Relaxed structures from a DFT study of CHCCCH adsorbed on Ru(10-15)

They can include metastable forms and reference structures, such as a clean host or a free molecule. Learned potentials proposed many of the starting structures, and made any amorphous part.

A slab (C4H2Ru80), relaxed in rev-vdW-DF2 with the first 40 atoms held:
86
Lattice="12.5651 0 0 -1.1695 10.7792 0 0 0 22.5" pbc="T T F"
Ru 6.883 0.747 6
Ru 6.591 3.442 6
Ru 6.299 6.136 6
Ru 6.006 8.831 6
Ru 0.308 0.034 6.134
Ru 0.016 2.728 6.134
Ru -0.276 5.423 6.134
Ru -0.569 8.118 6.134
Ru 4.544 1.856 6.804
Ru 4.252 4.551 6.804
Ru 3.96 7.246 6.804
Ru 3.667 9.941 6.804
Ru 10.535 1.143 6.937
Ru 10.242 3.838 6.937
Ru 9.95 6.533 6.937
Ru 9.657 9.227 6.937
Ru 2.498 0.271 7.607
Ru 2.205 2.966 7.607
Ru 1.913 5.661 7.607
Ru 1.621 8.355 7.607
Ru 8.196 2.252 7.741
Ru 7.903 4.947 7.741
Ru 7.611 7.642 7.741
Ru 7.318 10.337 7.741
Ru 0.159 1.381 8.411
Ru -0.134 4.075 8.411
Ru -0.426 6.77 8.411
Ru -0.718 9.465 8.411
Ru 6.149 0.667 8.544
Ru 5.857 3.362 8.544
Ru 5.564 6.057 8.544
Ru 5.272 8.752 8.544
Ru 10.385 2.49 9.214
Ru 10.092 5.185 9.214
Ru 9.8 7.88 9.214
Ru 9.508 10.574 9.214
Ru 3.81 1.777 9.348
Ru 3.518 4.471 9.348
Ru 3.225 7.166 9.348
Ru 2.933 9.861 9.348
Ru 8.348 0.907 10.02
Ru 8.054 3.603 9.999
Ru 7.766 6.296 10.006
Ru 7.468 8.985 9.996
Ru 1.763 0.194 10.104
Ru 1.48 2.895 10.095
Ru 1.182 5.582 10.12
Ru 0.896 8.266 10.102
Ru 5.989 2.012 10.814
Ru 5.71 4.708 10.794
Ru 5.417 7.406 10.794
Ru 5.117 10.1 10.815
Ru 11.956 1.298 10.93
Ru 11.677 3.997 10.922
Ru 11.387 6.682 10.924
Ru 11.08 9.388 10.938
Ru 3.633 3.141 11.627
Ru 3.05 8.501 11.637
Ru 3.955 0.427 11.688
Ru 9.612 2.41 11.746
Ru 9.339 5.103 11.739
Ru 3.338 5.815 11.65
Ru 9.042 7.79 11.744
Ru 8.712 10.487 11.751
Ru 1.275 4.214 12.323
Ru 0.991 6.914 12.326
Ru 1.536 1.565 12.369
Ru 0.641 9.576 12.37
Ru 7.599 0.828 12.472
Ru 7.272 3.524 12.473
Ru 6.968 6.209 12.468
Ru 6.692 8.9 12.478
Ru 11.844 2.672 13.072
Ru 11.6 5.343 13.072
Ru 11.26 7.975 13.079
Ru 10.986 10.741 13.136
Ru 5.038 4.632 13.226
Ru 4.742 7.334 13.226
Ru 5.318 2.058 13.31
Ru 4.478 9.909 13.312
C 2.308 0.303 13.832
C 3.718 0.437 13.798
C 0.053 10.374 14.361
C 4.863 0.52 14.604
H 0.066 9.833 15.319
H 4.926 0.534 15.699

A slab (C4H2Ru80), relaxed in rev-vdW-DF2 with the first 40 atoms held:
86
Lattice="12.5651 0 0 -1.1695 10.7792 0 0 0 22.5" pbc="T T F"
Ru 6.883 0.747 6
Ru 6.591 3.442 6
Ru 6.299 6.136 6
Ru 6.006 8.831 6
Ru 0.308 0.034 6.134
Ru 0.016 2.728 6.134
Ru -0.276 5.423 6.134
Ru -0.569 8.118 6.134
Ru 4.544 1.856 6.804
Ru 4.252 4.551 6.804
Ru 3.96 7.246 6.804
Ru 3.667 9.941 6.804
Ru 10.535 1.143 6.937
Ru 10.242 3.838 6.937
Ru 9.95 6.533 6.937
Ru 9.657 9.227 6.937
Ru 2.498 0.271 7.607
Ru 2.205 2.966 7.607
Ru 1.913 5.661 7.607
Ru 1.621 8.355 7.607
Ru 8.196 2.252 7.741
Ru 7.903 4.947 7.741
Ru 7.611 7.642 7.741
Ru 7.318 10.337 7.741
Ru 0.159 1.381 8.411
Ru -0.134 4.075 8.411
Ru -0.426 6.77 8.411
Ru -0.718 9.465 8.411
Ru 6.149 0.667 8.544
Ru 5.857 3.362 8.544
Ru 5.564 6.057 8.544
Ru 5.272 8.752 8.544
Ru 10.385 2.49 9.214
Ru 10.092 5.185 9.214
Ru 9.8 7.88 9.214
Ru 9.508 10.574 9.214
Ru 3.81 1.777 9.348
Ru 3.518 4.471 9.348
Ru 3.225 7.166 9.348
Ru 2.933 9.861 9.348
Ru 8.344 0.905 10.007
Ru 8.059 3.584 10.003
Ru 7.756 6.292 9.993
Ru 7.464 8.991 10.006
Ru 1.769 0.191 10.116
Ru 1.48 2.888 10.122
Ru 1.181 5.577 10.124
Ru 0.888 8.279 10.117
Ru 5.993 2.004 10.795
Ru 5.697 4.708 10.8
Ru 5.37 7.416 10.772
Ru 5.136 10.104 10.798
Ru 11.972 1.297 10.94
Ru 11.383 6.689 10.948
Ru 11.102 9.375 10.947
Ru 11.682 3.998 10.95
Ru 3.332 5.818 11.628
Ru 3.923 0.43 11.657
Ru 9.644 2.387 11.735
Ru 3.64 3.143 11.659
Ru 9.339 5.07 11.747
Ru 9.051 7.816 11.716
Ru 3.046 8.508 11.669
Ru 8.751 10.491 11.736
Ru 1.57 1.533 12.331
Ru 1.301 4.218 12.339
Ru 0.976 6.927 12.327
Ru 0.726 9.642 12.328
Ru 7.557 0.826 12.471
Ru 7.268 3.488 12.524
Ru 7.017 6.27 12.471
Ru 6.665 8.901 12.461
Ru 11.905 2.64 13.09
Ru 11.602 5.378 13.136
Ru 11.253 7.98 13.139
Ru 11.023 10.736 13.084
Ru 5.286 1.895 13.231
Ru 4.729 7.342 13.226
Ru 4.449 10.02 13.229
Ru 5.094 4.643 13.298
C 9.044 5.796 13.673
C 7.854 5.15 13.992
C 10.14 6.537 14.207
C 6.843 4.328 14.48
H 10.167 6.693 15.302
H 6.896 3.78 15.43

A slab (C4H2Ru80), relaxed in rev-vdW-DF2 with the first 40 atoms held:
86
Lattice="12.5651 0 0 -1.1695 10.7792 0 0 0 22.5" pbc="T T F"
Ru 6.883 0.747 6
Ru 6.591 3.442 6
Ru 6.299 6.136 6
Ru 6.006 8.831 6
Ru 0.308 0.034 6.134
Ru 0.016 2.728 6.134
Ru -0.276 5.423 6.134
Ru -0.569 8.118 6.134
Ru 4.544 1.856 6.804
Ru 4.252 4.551 6.804
Ru 3.96 7.246 6.804
Ru 3.667 9.941 6.804
Ru 10.535 1.143 6.937
Ru 10.242 3.838 6.937
Ru 9.95 6.533 6.937
Ru 9.657 9.227 6.937
Ru 2.498 0.271 7.607
Ru 2.205 2.966 7.607
Ru 1.913 5.661 7.607
Ru 1.621 8.355 7.607
Ru 8.196 2.252 7.741
Ru 7.903 4.947 7.741
Ru 7.611 7.642 7.741
Ru 7.318 10.337 7.741
Ru 0.159 1.381 8.411
Ru -0.134 4.075 8.411
Ru -0.426 6.77 8.411
Ru -0.718 9.465 8.411
Ru 6.149 0.667 8.544
Ru 5.857 3.362 8.544
Ru 5.564 6.057 8.544
Ru 5.272 8.752 8.544
Ru 10.385 2.49 9.214
Ru 10.092 5.185 9.214
Ru 9.8 7.88 9.214
Ru 9.508 10.574 9.214
Ru 3.81 1.777 9.348
Ru 3.518 4.471 9.348
Ru 3.225 7.166 9.348
Ru 2.933 9.861 9.348
Ru 8.344 0.909 10.009
Ru 8.059 3.605 9.995
Ru 7.763 6.294 10.004
Ru 7.472 8.985 9.991
Ru 1.756 0.191 10.107
Ru 1.477 2.89 10.118
Ru 1.181 5.58 10.12
Ru 0.895 8.271 10.117
Ru 5.991 2.012 10.814
Ru 5.712 4.708 10.793
Ru 5.418 7.407 10.792
Ru 5.116 10.103 10.817
Ru 11.963 1.295 10.93
Ru 11.678 4.001 10.916
Ru 11.384 6.685 10.919
Ru 11.086 9.382 10.931
Ru 3.63 3.131 11.642
Ru 3.338 5.815 11.647
Ru 3.048 8.499 11.64
Ru 3.954 0.431 11.654
Ru 9.606 2.413 11.746
Ru 9.338 5.105 11.741
Ru 9.037 7.789 11.737
Ru 8.703 10.484 11.744
Ru 1.272 4.228 12.331
Ru 0.983 6.923 12.33
Ru 1.502 1.611 12.406
Ru 0.645 9.527 12.404
Ru 7.609 0.829 12.47
Ru 7.286 3.533 12.464
Ru 6.965 6.211 12.469
Ru 6.705 8.889 12.467
Ru 11.811 2.7 13.069
Ru 11.592 5.349 13.066
Ru 11.25 7.982 13.074
Ru 10.958 10.732 13.089
Ru 5.04 4.628 13.225
Ru 4.742 7.342 13.225
Ru 5.348 2.075 13.319
Ru 4.497 9.907 13.319
C 2.537 0.272 13.662
C 3.921 0.422 13.824
C 1.268 0.134 14.237
C 5.035 0.553 14.659
H 1.138 0.116 15.332
H 5.113 0.559 15.75

A slab (C4H2Ru80), relaxed in rev-vdW-DF2 with the first 40 atoms held:
86
Lattice="12.5651 0 0 -1.1695 10.7792 0 0 0 22.5" pbc="T T F"
Ru 6.883 0.747 6
Ru 6.591 3.442 6
Ru 6.299 6.136 6
Ru 6.006 8.831 6
Ru 0.308 0.034 6.134
Ru 0.016 2.728 6.134
Ru -0.276 5.423 6.134
Ru -0.569 8.118 6.134
Ru 4.544 1.856 6.804
Ru 4.252 4.551 6.804
Ru 3.96 7.246 6.804
Ru 3.667 9.941 6.804
Ru 10.535 1.143 6.937
Ru 10.242 3.838 6.937
Ru 9.95 6.533 6.937
Ru 9.657 9.227 6.937
Ru 2.498 0.271 7.607
Ru 2.205 2.966 7.607
Ru 1.913 5.661 7.607
Ru 1.621 8.355 7.607
Ru 8.196 2.252 7.741
Ru 7.903 4.947 7.741
Ru 7.611 7.642 7.741
Ru 7.318 10.337 7.741
Ru 0.159 1.381 8.411
Ru -0.134 4.075 8.411
Ru -0.426 6.77 8.411
Ru -0.718 9.465 8.411
Ru 6.149 0.667 8.544
Ru 5.857 3.362 8.544
Ru 5.564 6.057 8.544
Ru 5.272 8.752 8.544
Ru 10.385 2.49 9.214
Ru 10.092 5.185 9.214
Ru 9.8 7.88 9.214
Ru 9.508 10.574 9.214
Ru 3.81 1.777 9.348
Ru 3.518 4.471 9.348
Ru 3.225 7.166 9.348
Ru 2.933 9.861 9.348
Ru 8.341 0.909 10.01
Ru 8.049 3.588 10.012
Ru 7.748 6.3 10.008
Ru 7.465 8.99 10.011
Ru 1.772 0.193 10.115
Ru 1.474 2.89 10.116
Ru 1.187 5.579 10.119
Ru 0.887 8.284 10.108
Ru 5.997 2.008 10.801
Ru 5.713 4.705 10.792
Ru 5.395 7.422 10.779
Ru 5.132 10.101 10.796
Ru 11.97 1.293 10.936
Ru 11.676 3.995 10.943
Ru 11.099 9.377 10.949
Ru 11.391 6.685 10.954
Ru 3.93 0.43 11.644
Ru 3.628 3.115 11.644
Ru 3.34 5.804 11.646
Ru 3.045 8.51 11.649
Ru 9.643 2.385 11.734
Ru 9.353 5.11 11.746
Ru 9.055 7.828 11.715
Ru 8.748 10.494 11.736
Ru 1.568 1.534 12.328
Ru 1.297 4.225 12.339
Ru 1.008 6.931 12.318
Ru 0.727 9.639 12.327
Ru 7.546 0.829 12.473
Ru 6.927 6.258 12.547
Ru 6.667 8.896 12.464
Ru 7.279 3.462 12.567
Ru 11.906 2.629 13.088
Ru 11.336 7.994 13.137
Ru 11.017 10.743 13.086
Ru 5.281 1.906 13.237
Ru 5.006 4.628 13.244
Ru 11.677 5.352 13.156
Ru 4.685 7.352 13.227
Ru 4.442 10.024 13.227
C 8.274 5.107 13.733
C 9.531 5.709 13.749
C 7.003 4.808 14.241
C 10.37 6.636 14.359
H 6.815 4.784 15.324
H 10.314 6.807 15.446

A slab (C4H2Ru80), relaxed in rev-vdW-DF2 with the first 40 atoms held:
86
Lattice="12.5651 0 0 -1.1695 10.7792 0 0 0 22.5" pbc="T T F"
Ru 6.883 0.747 6
Ru 6.591 3.442 6
Ru 6.299 6.136 6
Ru 6.006 8.831 6
Ru 0.308 0.034 6.134
Ru 0.016 2.728 6.134
Ru -0.276 5.423 6.134
Ru -0.569 8.118 6.134
Ru 4.544 1.856 6.804
Ru 4.252 4.551 6.804
Ru 3.96 7.246 6.804
Ru 3.667 9.941 6.804
Ru 10.535 1.143 6.937
Ru 10.242 3.838 6.937
Ru 9.95 6.533 6.937
Ru 9.657 9.227 6.937
Ru 2.498 0.271 7.607
Ru 2.205 2.966 7.607
Ru 1.913 5.661 7.607
Ru 1.621 8.355 7.607
Ru 8.196 2.252 7.741
Ru 7.903 4.947 7.741
Ru 7.611 7.642 7.741
Ru 7.318 10.337 7.741
Ru 0.159 1.381 8.411
Ru -0.134 4.075 8.411
Ru -0.426 6.77 8.411
Ru -0.718 9.465 8.411
Ru 6.149 0.667 8.544
Ru 5.857 3.362 8.544
Ru 5.564 6.057 8.544
Ru 5.272 8.752 8.544
Ru 10.385 2.49 9.214
Ru 10.092 5.185 9.214
Ru 9.8 7.88 9.214
Ru 9.508 10.574 9.214
Ru 3.81 1.777 9.348
Ru 3.518 4.471 9.348
Ru 3.225 7.166 9.348
Ru 2.933 9.861 9.348
Ru 8.354 0.91 10.022
Ru 8.054 3.593 10.014
Ru 7.76 6.303 10.015
Ru 7.479 8.989 10.022
Ru 1.754 0.19 10.117
Ru 1.474 2.88 10.118
Ru 1.176 5.581 10.124
Ru 0.888 8.28 10.117
Ru 5.998 2.015 10.798
Ru 5.706 4.711 10.804
Ru 5.414 7.404 10.796
Ru 5.12 10.1 10.805
Ru 11.686 3.979 10.934
Ru 11.392 6.704 10.933
Ru 11.966 1.304 10.952
Ru 11.091 9.377 10.952
Ru 3.919 0.421 11.628
Ru 3.626 3.119 11.639
Ru 3.327 5.814 11.64
Ru 3.045 8.515 11.636
Ru 8.751 10.494 11.748
Ru 9.328 5.103 11.787
Ru 9.587 2.4 11.854
Ru 9.003 7.798 11.853
Ru 1.601 1.519 12.338
Ru 1.317 4.205 12.341
Ru 1.021 6.954 12.34
Ru 0.723 9.639 12.337
Ru 7.521 0.802 12.484
Ru 7.208 3.502 12.482
Ru 6.915 6.213 12.482
Ru 6.643 8.918 12.483
Ru 11.865 2.654 13.095
Ru 11.653 5.354 13.054
Ru 11.282 8.036 13.095
Ru 11.041 10.74 13.09
Ru 5.283 1.932 13.228
Ru 4.983 4.631 13.233
Ru 4.696 7.33 13.227
Ru 4.413 10.022 13.237
C 9.817 4.483 13.828
C 9.672 5.814 13.828
C 9.933 3.074 13.882
C 9.485 7.214 13.883
H 9.592 2.526 14.772
H 9.036 7.678 14.773
